Relaxed point defects in SrLa3MgAlO8 (Amm2)

Each is one defect in a periodic cell, named by the atoms that it adds and removes. Nearby atoms may have rearranged, and its site needn't be the most stable one. Unless it was free, the lattice is the bulk crystal's, which may come from another functional.

Mg in place of one O atom (Al6La18Mg7O47Sr6, charge +4), loosely relaxed in r2SCAN:
84
Lattice="-10.7913 0 0 -5.3956 8.122 -6.3004 -5.3956 -8.122 -6.3004" pbc="T T T"
O -12.114 -1.433 -10.863
Mg -18.864 0.022 -10.947
Mg -13.471 -0.023 -10.914
O -9.429 1.442 -10.859
O -17.505 -1.377 -10.77
O -9.494 -1.381 -10.811
O -17.486 1.432 -10.766
O -12.068 1.394 -10.792
O -14.861 -1.426 -10.74
O -14.843 1.336 -10.563
La -10.702 0.047 -9.284
La -13.632 -2.846 -9.212
La -16.262 -0.021 -9.092
La -8.098 -2.631 -9.001
La -13.368 2.695 -9.009
La -8.072 2.711 -9.037
O -16.21 -2.742 -8.783
O -10.743 2.646 -8.738
O -16.247 2.731 -8.713
O -8.111 0.03 -8.562
O -10.852 -2.264 -8.364
O -13.07 -0.14 -8.314
Mg -12.248 -1.566 -7.219
O -13.537 -2.933 -6.789
O -8.069 2.952 -6.709
O -10.691 -5.463 -6.612
O -16.18 -5.389 -6.592
O -7.996 -2.653 -6.625
O -16.222 0.053 -6.642
O -13.586 2.777 -6.607
O -16.126 5.343 -6.567
O -10.732 5.428 -6.598
Sr -10.782 -8.082 -6.277
La -13.451 -5.38 -6.257
Sr -16.144 -2.711 -6.285
Sr -10.827 2.818 -6.272
Sr -5.498 2.753 -6.267
La -8.128 5.401 -6.322
La -8.016 -5.46 -6.215
La -7.914 -0.119 -6.196
La -13.456 5.424 -6.24
Sr -10.396 -3.043 -6.104
La -13.839 0.423 -6.121
O -11.939 -1.105 -5.374
O -9.552 1.181 -4.821
Al -5.41 5.435 -4.679
Mg -13.404 -2.636 -4.643
Mg -8.155 2.652 -4.624
Al -5.337 -5.389 -4.543
O -11.995 -4.046 -4.453
O -3.995 -1.186 -4.468
O -6.764 1.267 -4.46
O -9.535 4.072 -4.488
O -12.145 4.166 -4.5
Al -10.822 5.433 -4.528
O -6.636 -4.123 -4.422
O -4.009 -4.075 -4.425
Mg -8.013 -2.732 -4.426
O -9.5 -1.371 -4.397
O -6.643 -1.325 -4.407
Al -10.821 -0.026 -4.384
O -12.159 1.303 -4.44
Mg -13.529 2.81 -4.391
O -6.725 4.126 -4.392
Al -10.744 -5.456 -4.335
O -9.341 -4.229 -4.342
Al -5.417 0.017 -4.299
O -4.191 1.429 -4.321
O -4.15 4.194 -4.238
La -5.351 -2.719 -2.766
La -10.739 -2.809 -2.659
La -8.092 -0.004 -2.702
La -5.478 2.721 -2.722
La -10.861 2.783 -2.724
La -2.715 0.057 -2.636
O -10.928 -0.127 -2.543
O -2.497 -2.48 -2.378
O -5.421 0.008 -2.421
O -8.208 2.599 -2.359
O -7.997 -2.751 -2.272
O -2.589 2.766 -2.257
O -8.101 -0.042 -0.418
O -2.737 0.117 -0.362
Sr -10.779 0.029 -0.061

Mg in place of one O atom (Al6La18Mg7O47Sr6, charge +3, atomic moments summing to 0.4 μB), loosely relaxed in r2SCAN:
84
Lattice="-10.7913 0 0 -5.3956 8.122 -6.3004 -5.3956 -8.122 -6.3004" pbc="T T T"
Sr -16.209 -0.018 -12.575
Mg -13.52 -0.009 -10.932
O -9.462 1.419 -10.859
O -12.157 -1.452 -10.83
O -14.89 -1.43 -10.777
O -9.52 -1.418 -10.782
Mg -18.909 0.024 -10.817
O -17.496 1.436 -10.76
O -14.862 1.419 -10.781
O -12.102 1.377 -10.75
O -17.526 -1.363 -10.605
La -10.952 -0.168 -9.243
La -16.13 0.027 -9.085
La -7.924 2.834 -9.148
La -13.519 -2.747 -9.016
La -8.169 -2.712 -9.018
La -13.53 2.681 -9.012
O -10.847 -2.703 -8.759
O -16.168 2.757 -8.758
O -16.123 -2.737 -8.723
O -13.514 -0.037 -8.594
O -10.637 2.51 -8.633
O -8.357 0.132 -8.493
Mg -9.539 1.367 -7.459
O -13.486 -2.756 -6.685
O -16.164 -0.041 -6.669
O -8.246 2.573 -6.666
O -13.53 2.665 -6.654
O -16.246 -5.376 -6.565
O -10.817 -5.4 -6.596
O -7.987 -2.709 -6.632
O -16.197 5.399 -6.598
O -10.888 5.448 -6.622
O -10.726 0.168 -6.51
La -13.484 -5.411 -6.253
Sr -16.104 -2.749 -6.256
Sr -10.769 -2.68 -6.272
Sr -5.392 2.671 -6.267
La -8.058 -5.388 -6.224
La -7.758 -0.28 -6.157
La -13.528 0.039 -6.225
Sr -11.09 2.992 -6.155
La -8.146 5.404 -6.224
La -13.538 5.491 -6.228
Al -10.763 -5.396 -4.586
Mg -13.453 -2.676 -4.582
Mg -8.125 2.667 -4.575
Al -5.439 5.365 -4.587
Al -5.367 -5.451 -4.467
O -12.065 -4.077 -4.504
O -9.453 -4.101 -4.499
O -12.067 -1.268 -4.479
O -9.373 -1.176 -4.492
Al -10.789 0.007 -4.526
Mg -13.53 2.721 -4.469
O -9.558 4.055 -4.466
O -6.765 4.078 -4.504
O -4.051 -4.123 -4.425
Mg -8.058 -2.739 -4.431
O -6.608 -1.375 -4.363
O -4.026 -1.275 -4.426
O -6.747 1.224 -4.444
O -4.084 1.299 -4.437
O -12.018 1.383 -4.428
O -4.127 4.105 -4.446
O -12.2 4.199 -4.394
O -6.673 -4.163 -4.29
Al -5.347 -0.01 -4.295
Al -10.829 5.441 -4.345
La -10.743 -2.714 -2.745
La -5.327 -2.726 -2.734
La -8.089 -0.018 -2.652
La -2.658 0.019 -2.702
La -10.833 2.749 -2.669
La -5.416 2.729 -2.734
O -10.661 0.107 -2.526
O -5.347 0.021 -2.413
O -8.215 -2.7 -2.273
O -2.656 -2.732 -2.281
O -8.189 2.625 -2.321
O -2.74 2.733 -2.268
O -2.679 -0.023 -0.401
O -8.071 -0.081 -0.35
Sr -10.789 0.012 -0.028

Mg in place of one La atom (Al6La17Mg7O48Sr6, charge -1), loosely relaxed in r2SCAN:
84
Lattice="-10.7913 0 0 -5.3956 8.122 -6.3004 -5.3956 -8.122 -6.3004" pbc="T T T"
Sr -16.193 -0.001 -12.568
Sr -10.785 -0.002 -12.569
Mg -18.888 -0.001 -10.949
O -12.1 -1.412 -10.769
Mg -13.492 0 -10.81
O -12.099 1.41 -10.769
O -17.522 -1.391 -10.727
O -14.883 -1.41 -10.743
O -9.461 -1.39 -10.708
O -17.523 1.391 -10.726
O -14.884 1.408 -10.742
O -9.46 1.39 -10.708
La -13.486 -2.713 -9.037
La -8.092 -2.701 -8.96
La -16.24 0 -8.964
La -10.765 0 -8.973
La -13.486 2.706 -9.039
La -8.093 2.704 -8.959
O -16.224 -2.654 -8.73
O -10.797 -2.65 -8.733
O -16.223 2.655 -8.73
O -10.798 2.652 -8.733
O -13.459 -0.002 -8.61
O -8.053 -0.002 -8.112
O -8.109 -3.092 -6.7
O -13.498 -2.799 -6.686
O -13.498 2.8 -6.686
O -8.109 3.089 -6.7
O -16.127 -5.435 -6.638
O -10.812 -5.438 -6.641
O -15.931 0.001 -6.612
O -11.019 0 -6.616
O -16.125 5.433 -6.637
O -10.814 5.436 -6.641
La -8.104 -5.453 -6.253
Sr -10.79 -2.759 -6.29
Sr -5.395 -2.759 -6.29
La -13.485 -0.002 -6.26
Sr -10.789 2.757 -6.289
Sr -5.395 2.758 -6.29
La -8.104 5.453 -6.259
La -13.496 -5.419 -6.238
La -13.496 5.418 -6.232
Mg -8.084 -0.002 -6.006
Mg -8.095 -2.715 -4.656
O -9.443 -1.276 -4.66
O -6.744 -1.275 -4.679
Al -10.772 -0.001 -4.678
Al -5.411 -0.001 -4.676
O -9.444 1.276 -4.658
O -6.744 1.274 -4.679
Mg -8.095 2.713 -4.655
Mg -13.49 -2.717 -4.526
O -12.09 -1.306 -4.468
O -12.091 1.305 -4.465
Mg -13.49 2.716 -4.525
Al -10.805 -5.43 -4.398
Al -5.385 -5.429 -4.403
O -12.11 -4.133 -4.437
O -9.496 -4.114 -4.38
O -6.694 -4.115 -4.402
O -4.079 -4.131 -4.414
O -4.097 -1.308 -4.449
O -4.097 1.306 -4.446
O -12.109 4.131 -4.436
O -9.495 4.115 -4.383
O -6.695 4.115 -4.404
O -4.079 4.129 -4.412
Al -10.805 5.429 -4.398
Al -5.385 5.428 -4.403
La -10.776 -2.633 -2.781
La -5.424 -2.632 -2.782
La -8.094 0.002 -2.807
La -2.694 -0.008 -2.766
La -10.768 2.633 -2.782
La -5.432 2.634 -2.782
O -10.702 0 -2.489
O -5.519 0 -2.492
O -8.071 -2.602 -2.317
O -2.667 -2.616 -2.312
O -8.07 2.601 -2.317
O -2.667 2.609 -2.311
O -8.105 0 -0.399
O -2.712 0.001 -0.401

Mg in place of one Al atom (Al5La18Mg7O48Sr6, charge -1), relaxed in r2SCAN:
84
Lattice="-10.7913 0 0 -5.3956 8.122 -6.3004 -5.3956 -8.122 -6.3004" pbc="T T T"
Sr -10.791 -0.001 -12.57
Mg -18.882 -0.001 -10.864
Mg -13.491 -0.001 -10.864
O -17.502 -1.405 -10.797
O -14.871 -1.404 -10.774
O -12.11 -1.412 -10.781
O -9.472 -1.411 -10.757
O -17.503 1.403 -10.797
O -14.871 1.401 -10.773
O -12.11 1.41 -10.779
O -9.472 1.409 -10.757
La -16.19 0.001 -9.056
La -10.795 0.001 -9.079
La -13.487 -2.715 -9.033
La -8.084 -2.712 -9.034
La -13.489 2.708 -9.033
La -8.084 2.708 -9.033
O -16.206 -2.669 -8.774
O -10.811 -2.716 -8.768
O -16.206 2.668 -8.773
O -10.811 2.718 -8.768
O -13.482 -0.004 -8.585
O -8.043 -0.001 -8.587
O -13.514 -2.743 -6.704
O -8.093 -2.734 -6.703
O -10.745 -0.002 -6.741
O -13.515 2.746 -6.704
O -8.094 2.745 -6.703
O -16.164 -5.426 -6.637
O -10.77 -5.417 -6.625
O -16.153 -0.003 -6.626
O -16.164 5.422 -6.636
O -10.769 5.414 -6.625
Sr -16.185 -2.717 -6.306
Sr -10.789 -2.709 -6.284
Sr -16.187 2.713 -6.305
Sr -10.789 2.704 -6.284
Sr -10.791 8.121 -6.299
La -13.493 -5.424 -6.249
La -8.101 -5.428 -6.249
La -13.486 -0.002 -6.217
La -8.119 -0.005 -6.222
La -13.494 5.417 -6.249
La -8.101 5.418 -6.247
Mg -13.516 -2.735 -4.568
Mg -8.067 -2.735 -4.567
Mg -13.516 2.733 -4.568
Mg -8.067 2.732 -4.567
Al -10.791 -5.425 -4.474
Al -5.395 -5.42 -4.484
O -12.11 -4.134 -4.476
O -9.471 -4.134 -4.457
O -6.703 -4.129 -4.497
O -4.087 -4.128 -4.473
O -12.174 -1.36 -4.481
O -6.701 -1.303 -4.5
O -4.092 -1.304 -4.473
Mg -10.791 -0.001 -4.547
Al -5.396 -0.001 -4.493
O -6.702 1.299 -4.501
O -4.091 1.301 -4.474
O -12.174 1.359 -4.478
O -12.11 4.132 -4.477
O -9.472 4.131 -4.456
O -6.702 4.126 -4.494
O -4.087 4.126 -4.473
Al -10.791 5.422 -4.475
Al -5.395 5.418 -4.485
O -9.411 -1.363 -4.441
O -9.41 1.36 -4.441
La -5.398 -2.701 -2.762
La -10.798 -2.644 -2.808
La -8.116 -0.003 -2.76
La -2.66 -0.001 -2.758
La -10.797 2.645 -2.808
La -5.397 2.7 -2.763
O -5.423 0.001 -2.476
O -10.831 -0.004 -2.366
O -8.018 -2.739 -2.289
O -2.72 -2.731 -2.289
O -8.018 2.732 -2.288
O -2.721 2.733 -2.289
O -8.105 0.002 -0.403
O -2.716 0.006 -0.401

Al in place of one O atom (Al7La18Mg6O47Sr6, charge +1), loosely relaxed in r2SCAN:
84
Lattice="-10.7913 0 0 -5.3956 8.122 -6.3004 -5.3956 -8.122 -6.3004" pbc="T T T"
Mg -18.874 0.009 -10.874
Mg -13.503 0.005 -10.871
O -17.513 -1.402 -10.845
O -14.877 -1.401 -10.793
O -12.108 -1.408 -10.841
O -9.494 -1.403 -10.755
O -17.497 1.413 -10.789
O -12.115 1.424 -10.819
O -9.481 1.415 -10.764
O -14.869 1.411 -10.677
La -10.809 0.008 -9.227
La -16.192 -0.044 -9.116
La -13.435 -2.715 -9.023
La -8.177 -2.671 -8.983
La -13.438 2.699 -9.04
La -8.126 2.683 -9.039
O -10.901 -2.925 -8.89
O -16.238 -2.659 -8.778
O -10.833 2.734 -8.77
O -7.941 0.056 -8.661
O -16.242 2.737 -8.74
O -13.418 0.004 -8.607
O -10.691 -5.579 -6.675
O -13.551 -2.865 -6.713
O -8.02 -2.895 -6.694
O -13.467 2.648 -6.672
O -8.168 2.615 -6.67
O -10.747 5.398 -6.652
O -16.145 -5.398 -6.575
O -16.153 0.004 -6.635
O -16.119 5.396 -6.617
Sr -10.846 -3.219 -6.416
Sr -10.789 -8.107 -6.295
La -13.517 -5.424 -6.257
Sr -5.384 -2.713 -6.284
Al -10.638 -0.575 -6.297
La -13.634 0.13 -6.272
La -7.864 0.079 -6.344
Sr -5.403 2.726 -6.284
Sr -10.799 2.789 -6.267
Sr -5.406 8.103 -6.306
La -8.117 -5.415 -6.249
La -13.514 5.42 -6.228
La -8.127 5.414 -6.235
O -11.936 -1.181 -5.003
O -9.498 -1.076 -4.767
Mg -13.444 -2.684 -4.647
Mg -8.126 -2.681 -4.631
O -6.756 4.117 -4.645
Al -5.415 5.378 -4.558
Al -5.4 -5.393 -4.521
O -12.111 -4.137 -4.485
O -9.496 -4.115 -4.458
O -6.687 -1.316 -4.503
O -4.026 -1.276 -4.477
O -6.721 1.282 -4.476
O -4.105 1.313 -4.46
Mg -13.497 2.729 -4.492
Mg -8.121 2.706 -4.477
O -4.073 4.124 -4.538
O -12.127 4.153 -4.493
Al -10.804 5.443 -4.518
Al -10.794 -5.446 -4.369
O -6.722 -4.104 -4.446
O -4.075 -4.098 -4.435
Al -5.384 -0.013 -4.44
O -9.496 4.136 -4.447
O -12.138 1.339 -4.185
Al -10.8 0.16 -4.07
O -9.514 1.398 -3.919
La -5.382 -2.742 -2.8
La -5.402 2.721 -2.801
La -10.797 -2.791 -2.691
La -7.991 -0.037 -2.704
La -2.777 -0.005 -2.664
La -10.877 2.95 -2.685
O -5.42 -0.056 -2.484
O -10.977 -0.39 -2.398
O -8.164 -2.622 -2.34
O -2.579 -2.625 -2.346
O -2.738 2.808 -2.285
O -7.865 2.861 -2.266
O -8.13 0.028 -0.398
O -2.749 0.033 -0.379

Al in place of one O atom (Al7La18Mg6O47Sr6, charge +5), loosely relaxed in r2SCAN:
84
Lattice="-10.7913 0 0 -5.3956 8.122 -6.3004 -5.3956 -8.122 -6.3004" pbc="T T T"
Sr -16.203 -0.021 -12.577
Sr -10.777 0.006 -12.569
Mg -18.846 0.007 -10.856
Mg -13.512 0.041 -10.867
O -17.488 1.442 -10.851
O -12.118 1.431 -10.853
O -12.115 -1.397 -10.761
O -9.473 -1.409 -10.773
O -9.461 1.422 -10.846
O -14.867 1.501 -10.819
O -17.486 -1.401 -10.713
O -14.881 -1.393 -10.741
La -10.813 0.019 -9.25
La -16.134 0.111 -9.166
La -8.138 -2.663 -9.081
La -8.158 2.618 -9.082
La -13.455 2.679 -9.07
La -13.438 -2.652 -9.03
O -10.861 -2.837 -8.818
O -10.799 2.717 -8.841
O -16.116 -2.752 -8.723
O -8.018 0.014 -8.688
O -13.589 0.095 -8.666
O -16.335 2.675 -8.607
O -8.162 5.012 -8.444
O -11.105 -0.242 -6.99
O -10.883 5.587 -6.763
O -10.767 -5.351 -6.655
O -8.113 -2.655 -6.655
O -13.438 -2.548 -6.659
O -13.449 2.722 -6.687
O -16.204 -5.318 -6.571
O -16.01 -0.032 -6.611
Sr -10.992 3.242 -6.453
O -16.15 5.421 -6.544
La -7.535 -0.239 -6.432
Sr -16.074 -2.731 -6.254
Sr -10.817 -2.695 -6.342
La -13.524 -0.036 -6.335
O -8.944 1.802 -6.272
La -13.517 5.534 -6.266
La -13.509 -5.432 -6.249
La -8.054 -5.326 -6.239
Sr -16.011 2.684 -6.197
La -8.136 5.548 -6.18
Al -10.193 0.664 -5.884
O -9.474 -0.564 -4.76
Al -10.804 -5.378 -4.732
O -11.43 1.275 -4.725
Al -5.404 -5.388 -4.55
Mg -13.432 2.746 -4.555
Mg -8.087 2.702 -4.553
O -9.495 4.113 -4.552
O -6.748 4.098 -4.631
Al -5.406 5.391 -4.558
O -12.134 -4.149 -4.531
O -6.737 -4.096 -4.457
O -4.055 -4.129 -4.519
O -9.534 -4.029 -4.459
Mg -13.456 -2.725 -4.501
Mg -8.093 -2.678 -4.496
O -6.669 1.294 -4.545
O -3.944 1.283 -4.472
O -6.64 -1.309 -4.421
O -4.022 -1.302 -4.355
Al -5.312 0.017 -4.404
O -4.064 4.105 -4.444
O -12.113 4.165 -4.428
Al -10.794 5.45 -4.329
O -12.089 -1.378 -3.962
Al -10.912 -0.174 -3.802
La -5.343 -2.753 -2.824
La -5.412 2.798 -2.777
La -10.868 -3.1 -2.568
La -7.917 0.004 -2.623
La -2.9 0.081 -2.595
La -10.786 2.881 -2.616
O -5.347 0.121 -2.464
O -8.302 -2.524 -2.378
O -8.172 2.623 -2.423
O -10.468 0.375 -2.272
O -2.539 2.57 -2.343
O -2.734 -0.108 -0.356
O -8.017 -0.049 -0.358

Al in place of one O atom (Al7La18Mg6O47Sr6, charge -1), relaxed in r2SCAN:
84
Lattice="-10.7913 0 0 -5.3956 8.122 -6.3004 -5.3956 -8.122 -6.3004" pbc="T T T"
Sr -16.202 0.007 -12.592
Mg -13.513 0.008 -10.902
O -12.136 1.445 -10.878
O -17.514 -1.423 -10.824
O -14.881 -1.406 -10.808
O -12.119 -1.416 -10.769
Mg -18.859 0.014 -10.837
O -17.494 1.428 -10.838
O -14.872 1.43 -10.786
O -9.486 1.421 -10.796
O -9.503 -1.388 -10.72
La -10.893 0.089 -9.207
La -16.147 -0.014 -9.09
La -13.408 -2.695 -8.98
La -13.483 2.698 -9.04
La -8.122 2.673 -9.021
O -10.849 -3.034 -8.87
La -8.206 -2.629 -8.946
O -16.17 -2.681 -8.771
O -16.184 2.706 -8.757
O -10.859 2.73 -8.805
O -13.543 0.116 -8.652
O -7.727 0.135 -8.691
O -10.776 -5.505 -6.675
O -7.984 -2.948 -6.693
O -13.547 -2.846 -6.657
O -13.457 2.684 -6.681
O -8.083 2.673 -6.668
O -10.827 5.387 -6.667
O -16.169 -5.391 -6.607
Al -10.502 -0.44 -6.628
O -16.116 -0.028 -6.622
O -16.183 5.439 -6.61
Sr -10.869 -3.081 -6.362
La -8.114 -5.388 -6.264
Sr -5.39 -2.713 -6.29
La -13.539 0.023 -6.259
La -7.813 0.145 -6.333
Sr -16.149 2.733 -6.281
Sr -10.784 2.766 -6.271
Sr -16.177 8.099 -6.296
La -13.506 -5.419 -6.235
La -13.472 5.427 -6.218
La -8.126 5.392 -6.224
O -9.626 -1.17 -4.936
Mg -8.151 -2.664 -4.653
O -6.736 4.114 -4.604
O -4.051 4.134 -4.583
Al -5.417 -5.382 -4.543
O -9.513 -4.096 -4.459
O -4.098 -4.114 -4.459
Mg -13.494 -2.714 -4.536
O -6.75 -1.277 -4.488
O -4.106 -1.326 -4.457
O -4.071 1.284 -4.456
Mg -13.479 2.721 -4.498
Mg -8.098 2.715 -4.5
O -9.478 4.137 -4.462
Al -10.802 5.431 -4.451
Al -5.408 5.38 -4.528
Al -10.8 -5.435 -4.414
O -12.127 -4.141 -4.447
O -6.739 -4.086 -4.449
Al -5.387 -0.015 -4.431
O -6.674 1.319 -4.442
O -12.103 4.129 -4.447
O -12.147 -1.266 -4.308
Al -10.822 0.057 -4.176
O -12.101 1.333 -4.214
O -9.491 1.343 -4.219
La -5.415 -2.748 -2.781
La -5.382 2.716 -2.783
La -10.829 -2.736 -2.72
La -8.065 -0.005 -2.708
La -2.784 -0.023 -2.71
La -10.795 2.858 -2.731
O -5.402 -0.068 -2.466
O -10.626 -0.228 -2.384
O -2.736 -2.77 -2.272
O -8.216 -2.599 -2.342
O -8.028 2.793 -2.284
O -2.784 2.754 -2.299
O -2.693 -0.054 -0.399
O -8.093 -0.003 -0.385

Al in place of one O atom (Al7La18Mg6O47Sr6, charge +2, atomic moments summing to 0.4 μB), loosely relaxed in r2SCAN:
84
Lattice="-10.7913 0 0 -5.3956 8.122 -6.3004 -5.3956 -8.122 -6.3004" pbc="T T T"
Mg -18.869 0.008 -10.879
Mg -13.507 0.004 -10.876
O -17.507 -1.404 -10.846
O -14.876 -1.405 -10.802
O -12.103 -1.402 -10.84
O -9.487 -1.4 -10.789
O -17.497 1.413 -10.764
O -12.108 1.414 -10.81
O -9.481 1.411 -10.765
O -14.87 1.414 -10.687
La -10.814 -0.001 -9.256
La -16.195 -0.053 -9.136
La -13.438 -2.707 -9.022
La -8.142 -2.682 -9.02
La -13.434 2.693 -9.045
La -8.126 2.683 -9.046
O -10.848 -2.848 -8.862
O -16.231 -2.672 -8.777
O -10.822 2.719 -8.763
O -16.235 2.74 -8.731
O -13.445 -0.002 -8.615
O -8 -0.001 -8.643
O -10.71 -5.569 -6.685
O -13.549 -2.846 -6.711
O -8.081 -2.838 -6.707
O -16.162 0.002 -6.652
O -13.473 2.635 -6.674
O -8.169 2.577 -6.661
O -16.152 -5.394 -6.576
O -16.132 5.378 -6.603
O -10.754 5.388 -6.645
Sr -10.818 -3.23 -6.409
Sr -10.79 -8.098 -6.293
La -13.507 -5.425 -6.251
Sr -5.39 -2.714 -6.28
Al -10.711 -0.587 -6.253
La -13.696 0.126 -6.287
La -7.817 0.103 -6.323
Sr -5.397 2.737 -6.276
Sr -10.8 2.789 -6.269
La -8.111 -5.419 -6.249
La -13.502 5.422 -6.233
La -8.115 5.42 -6.23
O -11.964 -1.153 -4.987
O -9.537 -1.068 -4.85
Mg -13.447 -2.684 -4.643
Mg -8.129 -2.678 -4.633
O -6.743 4.122 -4.601
Al -5.405 5.385 -4.555
Al -5.398 -5.394 -4.527
O -12.106 -4.132 -4.49
O -9.494 -4.112 -4.454
O -6.724 -4.105 -4.459
O -6.699 -1.305 -4.498
O -4.04 -1.282 -4.472
O -6.704 1.289 -4.467
Mg -13.488 2.72 -4.497
Mg -8.112 2.709 -4.471
O -12.122 4.147 -4.5
O -9.486 4.134 -4.462
O -4.066 4.123 -4.525
Al -10.799 5.436 -4.542
Al -10.793 -5.443 -4.356
O -4.075 -4.1 -4.434
Al -5.383 -0.015 -4.398
O -4.102 1.308 -4.45
O -12.112 1.336 -4.217
Al -10.797 0.155 -4.028
O -9.504 1.379 -3.983
La -5.39 -2.754 -2.795
La -5.404 2.73 -2.807
La -10.804 -2.815 -2.67
La -7.982 -0.032 -2.688
La -2.775 -0.007 -2.665
La -10.856 2.954 -2.696
O -5.412 -0.055 -2.471
O -10.944 -0.396 -2.381
O -8.18 -2.602 -2.344
O -2.586 -2.623 -2.338
O -7.892 2.845 -2.267
O -2.711 2.796 -2.285
O -8.115 0.044 -0.398
O -2.744 0.046 -0.384
Sr -10.795 -0.011 -0.011

Al in place of one O atom (Al7La18Mg6O47Sr6, charge +4, atomic moments summing to 0.5 μB), relaxed in r2SCAN:
84
Lattice="-10.7913 0 0 -5.3956 8.122 -6.3004 -5.3956 -8.122 -6.3004" pbc="T T T"
Sr -16.2 -0.004 -12.573
Sr -10.792 0.022 -12.567
O -12.124 1.426 -10.855
O -12.112 -1.404 -10.784
Mg -18.854 0.014 -10.824
Mg -13.506 0.022 -10.834
O -9.467 1.409 -10.764
O -17.515 1.459 -10.843
O -17.479 -1.385 -10.748
O -9.482 -1.399 -10.706
O -14.886 1.44 -10.748
O -14.871 -1.405 -10.645
La -10.827 0.012 -9.189
La -8.127 -2.684 -9.059
La -16.17 0.098 -9.104
La -13.428 -2.672 -9.01
La -13.463 2.689 -9.042
La -8.146 2.65 -9.036
O -10.903 -2.821 -8.791
O -10.86 2.716 -8.825
O -16.234 -2.756 -8.699
O -13.42 0.027 -8.593
O -7.884 0.015 -8.645
O -16.338 2.728 -8.647
O -8.005 5.18 -8.516
O -10.549 -0.22 -6.874
O -10.663 5.654 -6.768
O -8.116 -2.691 -6.66
O -13.477 -2.598 -6.667
O -13.494 2.643 -6.661
O -16.117 -5.363 -6.573
O -10.718 -5.372 -6.62
O -16.065 -0.042 -6.579
O -16.069 5.443 -6.57
O -8.831 2.186 -6.515
Sr -11.106 3.398 -6.512
La -7.685 -0.305 -6.364
Sr -16.101 -2.75 -6.255
Sr -10.776 -2.682 -6.286
La -13.506 -0.043 -6.266
La -13.513 -5.413 -6.232
La -8.079 -5.359 -6.219
Sr -16.049 2.686 -6.22
La -8.172 5.545 -6.198
La -13.573 5.559 -6.238
Al -10.03 1.082 -5.894
O -11.437 1.353 -4.848
Al -10.799 -5.397 -4.649
O -6.695 1.295 -4.559
Mg -13.455 2.745 -4.557
Mg -8.092 2.72 -4.55
O -6.755 4.113 -4.639
Al -5.403 -5.402 -4.518
O -12.103 -4.111 -4.531
O -6.721 -4.111 -4.522
O -4.049 -4.138 -4.461
Mg -13.475 -2.717 -4.512
O -3.95 1.27 -4.455
O -9.538 4.096 -4.482
O -12.152 4.199 -4.465
Al -5.417 5.397 -4.534
O -9.494 -4.109 -4.418
Mg -8.111 -2.709 -4.436
O -6.663 -1.311 -4.428
O -4.071 -1.312 -4.37
Al -5.334 0.023 -4.435
O -4.09 4.103 -4.426
O -12.2 -1.237 -4.288
Al -10.799 5.458 -4.276
O -9.484 -1.244 -4.24
Al -10.868 -0.2 -3.984
La -5.387 -2.704 -2.843
La -5.411 2.768 -2.759
La -7.956 0.014 -2.67
La -10.861 -2.983 -2.646
La -2.837 0.029 -2.599
La -10.799 2.829 -2.633
O -5.41 0.126 -2.473
O -8.13 2.606 -2.387
O -7.988 -2.791 -2.261
O -10.867 0.329 -2.341
O -2.539 2.592 -2.349
O -8.108 -0.059 -0.372
O -2.772 -0.099 -0.336

Al in place of one Sr atom (Al7La18Mg6O48Sr5, charge +1), loosely relaxed in r2SCAN:
84
Lattice="-10.7913 0 0 -5.3956 8.122 -6.3004 -5.3956 -8.122 -6.3004" pbc="T T T"
O -9.692 -1.219 -11.022
Mg -13.492 0.012 -10.96
Mg -18.925 0.01 -10.87
O -17.523 1.407 -10.892
O -17.575 -1.458 -10.813
O -12.206 -1.458 -10.802
O -14.882 1.43 -10.769
O -12.132 1.444 -10.824
O -9.451 1.489 -10.751
O -14.93 -1.382 -10.721
La -10.856 0.1 -9.181
La -16.192 0.055 -9.115
La -13.476 2.713 -9.064
La -8.101 2.728 -9.052
La -13.494 -2.654 -9.038
La -8.083 -2.685 -9.007
O -16.246 -2.711 -8.762
O -10.769 -2.611 -8.827
O -16.274 2.733 -8.791
O -10.875 2.734 -8.752
O -8.074 -0.048 -8.663
O -13.444 0.032 -8.595
O -13.508 -2.63 -6.688
O -8.126 -2.634 -6.702
O -16.125 0.041 -6.71
O -8.145 2.624 -6.693
O -13.496 2.675 -6.658
O -15.999 5.563 -6.656
O -10.743 -5.376 -6.637
O -16.098 -5.235 -6.596
O -10.745 0.041 -6.604
O -10.759 5.383 -6.639
Al -15.538 7.35 -6.509
Sr -10.789 -2.699 -6.342
Sr -5.396 -2.648 -6.295
La -13.588 0.04 -6.251
La -8.022 0.03 -6.3
Sr -10.762 2.716 -6.283
Sr -5.385 2.7 -6.285
La -13.34 5.235 -6.259
Sr -10.817 8.096 -6.301
La -8.101 -5.424 -6.246
La -13.552 -5.331 -6.231
La -8.16 5.47 -6.235
Al -10.783 0.009 -4.756
Al -10.806 -5.401 -4.571
Al -5.401 -5.396 -4.625
Mg -13.485 -2.663 -4.552
Mg -8.099 -2.693 -4.587
Mg -8.095 2.711 -4.553
O -12.125 -4.104 -4.543
O -9.491 -4.096 -4.493
O -6.728 -4.107 -4.532
O -6.708 -1.279 -4.504
O -6.719 1.299 -4.518
Mg -13.473 2.691 -4.464
O -12.062 4.069 -4.459
O -6.671 4.106 -4.536
O -4.026 4.207 -4.455
Al -5.416 5.439 -4.461
O -4.092 -4.059 -4.437
O -12.056 -1.278 -4.437
O -9.491 -1.262 -4.412
O -4.074 -1.25 -4.391
Al -5.403 0.021 -4.353
O -12.072 1.257 -4.373
O -9.504 1.278 -4.355
O -4.102 1.331 -4.4
O -9.448 4.14 -4.43
Al -10.798 5.406 -4.405
La -5.431 -2.766 -2.798
La -10.796 -2.732 -2.824
La -8.107 -0.02 -2.768
La -10.777 2.71 -2.695
La -5.424 2.708 -2.749
La -2.607 -0.03 -2.648
O -5.548 0.059 -2.443
O -8.006 -2.778 -2.327
O -2.594 -2.736 -2.288
O -8.019 2.698 -2.283
O -2.619 2.72 -2.28
O -10.809 -0.168 -1.75
O -8.386 -0.245 -0.398
O -2.969 -0.075 -0.4
